Relaxed surfaces of RbTa3Mo6N36Si18 (P-6m2)

Miller indices refer to the conventional cell with roughly a = 8.7 Å, c = 12.5 Å. A slab's termination, or an adsorbate's site, needn't be the most stable one. Unless it was free, the lattice is the bulk crystal's, which may come from another functional.

A (0001) slab with O added as an adsorbate (12 Mo, 72 N, 1 O, 2 Rb, 36 Si and 6 Ta atoms), relaxed in r2SCAN with the first 73 atoms held:
129
Lattice="8.7357 0 0 0 15.1306 0 0 0 28.4877" pbc="T T F"
Rb 0 15.124 6.962
N 1.445 0.833 9.5
N 4.368 0.839 9.507
N 7.29 0.833 9.5
N 0 3.352 9.506
N 2.911 3.357 9.502
N 5.825 3.357 9.502
N 1.454 5.88 9.5
N 4.368 5.882 9.498
N 7.282 5.88 9.5
N 0 8.408 9.505
N 2.912 8.408 9.502
N 5.824 8.408 9.502
N 1.454 10.934 9.509
N 4.368 10.935 9.509
N 7.281 10.934 9.509
N 0 13.464 9.503
N 2.908 13.455 9.515
N 5.828 13.455 9.515
Si 2.916 1.685 10.028
Si 5.82 1.685 10.028
Si 1.458 4.205 10.016
Si 4.368 4.205 10.01
Si 7.277 4.205 10.016
Si 0 6.725 10.007
Si 2.911 6.724 10.002
Si 5.825 6.724 10.002
Si 1.456 9.245 10.012
Si 4.368 9.247 10.007
Si 7.279 9.245 10.012
Si 0 11.762 10.03
Si 2.912 11.765 10.026
Si 5.824 11.765 10.026
Si 4.368 14.293 10.035
Si 0 1.693 10.063
Si 1.465 14.285 10.068
Si 7.27 14.285 10.068
N 2.9 1.671 11.747
N 5.835 1.671 11.747
N 1.462 4.193 11.74
N 4.368 4.205 11.735
N 7.274 4.193 11.74
N 0 6.733 11.735
N 2.902 6.719 11.728
N 5.834 6.719 11.728
N 1.461 9.247 11.739
N 7.275 9.247 11.739
N 4.368 9.261 11.733
N 2.903 11.77 11.749
N 5.833 11.77 11.749
N 0 1.682 11.765
N 0 11.785 11.75
N 1.459 14.288 11.77
N 4.368 14.299 11.755
N 7.276 14.288 11.77
Ta 0 0 13.022
Mo 2.914 0.001 13.008
Mo 5.822 0.001 13.008
Mo 1.458 2.523 13.001
Ta 4.368 2.522 12.994
Mo 7.278 2.523 13.001
Ta 0 5.044 12.986
Mo 2.912 5.042 12.98
Mo 5.824 5.042 12.98
Mo 1.454 7.566 12.979
Ta 4.368 7.565 12.966
Mo 7.282 7.566 12.979
Ta 0 10.087 12.994
Mo 2.91 10.088 12.987
Mo 5.825 10.088 12.987
Mo 1.456 12.607 13.007
Ta 4.368 12.609 13.002
Mo 7.28 12.607 13.007
N 7.23 9.217 14.071
N 0 1.696 14.25
N 2.907 1.681 14.243
N 5.831 1.679 14.243
N 1.464 4.203 14.231
N 4.367 4.219 14.227
N 7.27 4.207 14.235
N 0.012 6.746 14.234
N 2.91 6.725 14.217
N 5.826 6.718 14.217
N 1.466 9.23 14.235
N 4.362 9.253 14.215
N 2.908 11.754 14.247
N 5.844 11.763 14.25
N 8.728 11.78 14.249
N 4.366 14.299 14.247
N 1.469 14.284 14.253
N 7.268 14.284 14.254
Si 2.911 6.733 15.949
Si 4.4 9.246 15.941
Si 0.001 1.686 15.984
Si 2.913 1.683 15.979
Si 5.826 1.683 15.98
Si 1.457 4.216 15.966
Si 4.371 4.214 15.963
Si 7.28 4.216 15.97
Si 5.841 6.76 15.951
Si 8.726 6.769 15.979
Si 1.429 9.242 15.98
Si 5.854 11.735 15.996
Si 8.718 11.74 15.998
Si 2.914 11.758 15.982
Si 1.457 14.282 15.988
Si 4.373 14.283 15.983
Si 7.28 14.282 15.991
N 1.456 5.896 16.45
N 1.458 0.841 16.474
N 4.37 0.841 16.471
N 7.281 0.842 16.476
N 0.001 3.374 16.466
N 2.915 3.371 16.461
N 5.824 3.37 16.464
N 4.374 5.898 16.453
N 7.28 5.899 16.459
N 0.013 8.411 16.534
N 2.924 8.413 16.453
N 5.807 8.402 16.504
N 1.458 10.921 16.473
N 4.375 10.915 16.476
N 7.288 10.929 16.538
N 0.003 13.443 16.47
N 2.917 13.441 16.476
N 5.824 13.438 16.471
Si 7.287 9.246 17.188
O 7.159 9.185 18.736
Rb 4.828 8.407 19.452

A (0001) slab with O added as an adsorbate (12 Mo, 72 N, 1 O, 2 Rb, 36 Si and 6 Ta atoms), relaxed in r2SCAN with the first 73 atoms held:
129
Lattice="8.7357 0 0 0 15.1306 0 0 0 28.4877" pbc="T T F"
Rb 0 15.124 6.962
N 1.445 0.833 9.5
N 4.368 0.839 9.507
N 7.29 0.833 9.5
N 0 3.352 9.506
N 2.911 3.357 9.502
N 5.825 3.357 9.502
N 1.454 5.88 9.5
N 4.368 5.882 9.498
N 7.282 5.88 9.5
N 0 8.408 9.505
N 2.912 8.408 9.502
N 5.824 8.408 9.502
N 1.454 10.934 9.509
N 4.368 10.935 9.509
N 7.281 10.934 9.509
N 0 13.464 9.503
N 2.908 13.455 9.515
N 5.828 13.455 9.515
Si 2.916 1.685 10.028
Si 5.82 1.685 10.028
Si 1.458 4.205 10.016
Si 4.368 4.205 10.01
Si 7.277 4.205 10.016
Si 0 6.725 10.007
Si 2.911 6.724 10.002
Si 5.825 6.724 10.002
Si 1.456 9.245 10.012
Si 4.368 9.247 10.007
Si 7.279 9.245 10.012
Si 0 11.762 10.03
Si 2.912 11.765 10.026
Si 5.824 11.765 10.026
Si 4.368 14.293 10.035
Si 0 1.693 10.063
Si 1.465 14.285 10.068
Si 7.27 14.285 10.068
N 2.9 1.671 11.747
N 5.835 1.671 11.747
N 1.462 4.193 11.74
N 4.368 4.205 11.735
N 7.274 4.193 11.74
N 0 6.733 11.735
N 2.902 6.719 11.728
N 5.834 6.719 11.728
N 1.461 9.247 11.739
N 7.275 9.247 11.739
N 4.368 9.261 11.733
N 2.903 11.77 11.749
N 5.833 11.77 11.749
N 0 1.682 11.765
N 0 11.785 11.75
N 1.459 14.288 11.77
N 4.368 14.299 11.755
N 7.276 14.288 11.77
Ta 0 0 13.022
Mo 2.914 0.001 13.008
Mo 5.822 0.001 13.008
Mo 1.458 2.523 13.001
Ta 4.368 2.522 12.994
Mo 7.278 2.523 13.001
Ta 0 5.044 12.986
Mo 2.912 5.042 12.98
Mo 5.824 5.042 12.98
Mo 1.454 7.566 12.979
Ta 4.368 7.565 12.966
Mo 7.282 7.566 12.979
Ta 0 10.087 12.994
Mo 2.91 10.088 12.987
Mo 5.825 10.088 12.987
Mo 1.456 12.607 13.007
Ta 4.368 12.609 13.002
Mo 7.28 12.607 13.007
N 0 6.783 14.066
N 2.906 1.68 14.242
N 5.83 1.68 14.242
N 1.475 4.209 14.237
N 4.368 4.221 14.228
N 7.26 4.209 14.237
N 2.904 6.71 14.218
N 5.832 6.71 14.218
N 1.47 9.243 14.238
N 4.368 9.244 14.225
N 7.266 9.243 14.238
N 0 11.77 14.245
N 2.904 11.759 14.239
N 5.831 11.759 14.239
N 4.368 14.299 14.248
N 0 1.702 14.252
N 1.465 14.284 14.254
N 7.27 14.284 14.254
Si 2.867 6.711 15.944
Si 5.869 6.711 15.944
Si 4.368 9.237 15.948
Si 0 1.694 15.987
Si 2.91 1.688 15.978
Si 5.826 1.688 15.978
Si 1.444 4.241 15.986
Si 4.368 4.206 15.963
Si 7.291 4.241 15.986
Si 1.432 9.209 15.98
Si 7.304 9.209 15.98
Si 0 11.756 15.982
Si 2.907 11.756 15.975
Si 5.829 11.756 15.975
Si 1.456 14.287 15.989
Si 4.368 14.288 15.984
Si 7.279 14.287 15.989
N 1.455 0.843 16.475
N 4.368 0.842 16.469
N 7.28 0.843 16.475
N 0 3.375 16.468
N 2.911 3.37 16.458
N 5.824 3.37 16.458
N 1.467 5.884 16.53
N 4.368 5.898 16.453
N 7.268 5.884 16.53
N 0 8.4 16.508
N 2.918 8.39 16.477
N 5.818 8.39 16.477
N 1.457 10.911 16.463
N 4.368 10.913 16.466
N 7.279 10.911 16.463
N 0 13.443 16.478
N 2.914 13.44 16.474
N 5.822 13.44 16.474
Si 0 6.727 17.226
O 0 6.754 18.771
Rb 4.368 7.144 19.202

A (0001) slab (12 Mo, 72 N, 2 Rb, 36 Si and 6 Ta atoms), relaxed in r2SCAN with the first 73 atoms held:
128
Lattice="8.7357 0 0 0 15.1306 0 0 0 28.4877" pbc="T T F"
Rb 0 15.124 6.962
N 1.445 0.833 9.5
N 4.368 0.839 9.507
N 7.29 0.833 9.5
N 0 3.352 9.506
N 2.911 3.357 9.502
N 5.825 3.357 9.502
N 1.454 5.88 9.5
N 4.368 5.882 9.498
N 7.282 5.88 9.5
N 0 8.408 9.505
N 2.912 8.408 9.502
N 5.824 8.408 9.502
N 1.454 10.934 9.509
N 4.368 10.935 9.509
N 7.281 10.934 9.509
N 0 13.464 9.503
N 2.908 13.455 9.515
N 5.828 13.455 9.515
Si 2.916 1.685 10.028
Si 5.82 1.685 10.028
Si 1.458 4.205 10.016
Si 4.368 4.205 10.01
Si 7.277 4.205 10.016
Si 0 6.725 10.007
Si 2.911 6.724 10.002
Si 5.825 6.724 10.002
Si 1.456 9.245 10.012
Si 4.368 9.247 10.007
Si 7.279 9.245 10.012
Si 0 11.762 10.03
Si 2.912 11.765 10.026
Si 5.824 11.765 10.026
Si 4.368 14.293 10.035
Si 0 1.693 10.063
Si 1.465 14.285 10.068
Si 7.27 14.285 10.068
N 2.9 1.671 11.747
N 5.835 1.671 11.747
N 1.462 4.193 11.74
N 4.368 4.205 11.735
N 7.274 4.193 11.74
N 0 6.733 11.735
N 2.902 6.719 11.728
N 5.834 6.719 11.728
N 1.461 9.247 11.739
N 7.275 9.247 11.739
N 4.368 9.261 11.733
N 2.903 11.77 11.749
N 5.833 11.77 11.749
N 0 1.682 11.765
N 0 11.785 11.75
N 1.459 14.288 11.77
N 4.368 14.299 11.755
N 7.276 14.288 11.77
Ta 0 0 13.022
Mo 2.914 0.001 13.008
Mo 5.822 0.001 13.008
Mo 1.458 2.523 13.001
Ta 4.368 2.522 12.994
Mo 7.278 2.523 13.001
Ta 0 5.044 12.986
Mo 2.912 5.042 12.98
Mo 5.824 5.042 12.98
Mo 1.454 7.566 12.979
Ta 4.368 7.565 12.966
Mo 7.282 7.566 12.979
Ta 0 10.087 12.994
Mo 2.91 10.088 12.987
Mo 5.825 10.088 12.987
Mo 1.456 12.607 13.007
Ta 4.368 12.609 13.002
Mo 7.28 12.607 13.007
N 2.907 1.682 14.248
N 5.829 1.682 14.248
N 1.465 4.204 14.238
N 4.368 4.22 14.237
N 7.271 4.204 14.238
N 0 6.734 14.233
N 2.908 6.723 14.217
N 5.827 6.723 14.217
N 1.467 9.236 14.24
N 4.368 9.248 14.222
N 7.268 9.236 14.24
N 2.906 11.758 14.247
N 5.83 11.758 14.247
N 0 1.696 14.254
N 0 11.771 14.252
N 1.466 14.284 14.258
N 4.368 14.298 14.253
N 7.27 14.284 14.258
Si 2.903 6.72 15.919
Si 5.833 6.719 15.919
Si 4.368 9.258 15.924
Si 0 1.682 15.98
Si 2.912 1.679 15.975
Si 5.824 1.679 15.975
Si 1.456 4.2 15.961
Si 4.368 4.196 15.958
Si 7.28 4.2 15.961
Si 0 6.727 15.952
Si 1.452 9.251 15.96
Si 7.284 9.251 15.959
Si 0 11.771 15.977
Si 2.91 11.77 15.971
Si 5.826 11.77 15.971
Si 1.457 14.29 15.985
Si 4.368 14.29 15.98
Si 7.279 14.29 15.985
N 1.456 0.842 16.486
N 4.368 0.842 16.483
N 7.28 0.842 16.486
N 0 3.37 16.478
N 2.914 3.368 16.478
N 5.822 3.368 16.478
N 1.461 5.89 16.472
N 4.368 5.898 16.485
N 7.276 5.89 16.473
N 0 8.405 16.48
N 2.923 8.398 16.487
N 5.813 8.398 16.487
N 1.457 10.922 16.485
N 4.368 10.917 16.481
N 7.279 10.921 16.485
N 0 13.447 16.489
N 2.914 13.445 16.487
N 5.822 13.445 16.487
Rb 4.371 7.564 19.023
